Relaxed structures from a DFT study of the aqueous oxidation of the Ge-Ge bond of GeH(OH)2-GeH3 (a cluster model of germanium) by H2O2; 3 further explicit waters, multistep oxidation

They can include metastable forms and fragments. Learned potentials proposed many of the starting structures.

The reactants' complex (2 Ge, 14 H and 7 O atoms, singlet), relaxed in B3LYP-D4 in a continuum of water:
23
pbc="F F F"
O 0.624 -1.136 -1.156
Ge -0.869 -0.255 -1.742
O -0.686 1.411 -1.021
Ge -2.785 -1.459 -0.844
O 2.598 0.896 -1.061
O 1.902 2.155 -1.181
O 2.825 0.573 1.586
O 0.595 -1.023 1.564
O -1.183 1.075 1.658
H 1.402 -0.539 -1.253
H -0.719 -0.003 -3.252
H -0.906 1.384 -0.054
H -2.448 -1.919 0.583
H -3.084 -2.676 -1.736
H -3.997 -0.513 -0.824
H 2.739 0.818 -0.073
H 0.518 -1.881 2.008
H 2.038 -0.011 1.713
H 2.622 1.384 2.078
H 0.589 -1.208 0.588
H 0.939 1.893 -1.114
H -0.623 0.267 1.737
H -2.091 0.767 1.796

The products' complex (2 Ge, 14 H and 7 O atoms, singlet), relaxed in B3LYP-D4 in a continuum of water:
23
pbc="F F F"
O -1.917 0.802 -0.182
Ge -0.721 1.741 0.759
O 0.573 2.384 -0.282
Ge -0.662 -0.194 3.37
O 1.488 -1.213 0.38
O 0.079 0.624 1.911
O -0.869 -1.653 -0.895
O 1.914 0.504 -1.771
O 0.02 -0.699 -3.313
H -1.586 -0.096 -0.431
H -1.428 2.908 1.436
H 1.052 1.702 -0.817
H 0.545 -0.567 4.238
H -1.594 0.825 4.042
H -1.423 -1.427 2.857
H 1.821 -0.653 -0.355
H 1.082 -0.565 1.001
H -1.308 -2.49 -0.684
H -0.014 -1.643 -0.388
H 1.287 0.12 -2.437
H 2.706 0.771 -2.261
H -0.408 -1.111 -2.525
H -0.634 -0.071 -3.655

An intermediate (2 Ge, 14 H and 7 O atoms, singlet), relaxed in B3LYP-D4 in a continuum of water:
23
pbc="F F F"
O 2.111 -0.289 1.097
Ge 0.868 1.036 0.445
O -0.341 0.453 1.776
Ge 1.237 0.247 -1.853
O -1.635 2.603 0.651
O -0.781 1.988 -0.361
O 0.981 -2.663 0.523
O -2.285 -0.159 -1.096
O -1.354 -1.616 0.838
H 2.222 -0.234 2.06
H 1.514 2.331 0.979
H -1.051 1.125 1.81
H 2.756 0.246 -2.129
H 0.556 1.147 -2.903
H 0.717 -1.191 -2.04
H -1.203 3.461 0.809
H 1.214 -2.864 -0.396
H 1.476 -1.817 0.737
H -0.498 -2.129 0.609
H -1.771 0.67 -0.882
H -2.032 -0.389 -2.003
H -0.971 -0.759 1.34
H -1.73 -1.196 -0.012

A reactant or product on its own (2 Ge, 6 H and 3 O atoms, singlet), relaxed in B3LYP-D4 in a continuum of water:
11
pbc="F F F"
O -2.208 0.464 0.378
Ge -0.574 1.191 0.194
O 0.375 0.864 1.686
O 0.336 0.356 -1.071
Ge 1.115 -1.294 -1.03
H -2.171 -0.478 0.611
H -0.772 2.663 -0.138
H -0.01 1.281 2.474
H 0.148 -2.254 -0.319
H 1.314 -1.641 -2.51
H 2.447 -1.153 -0.275
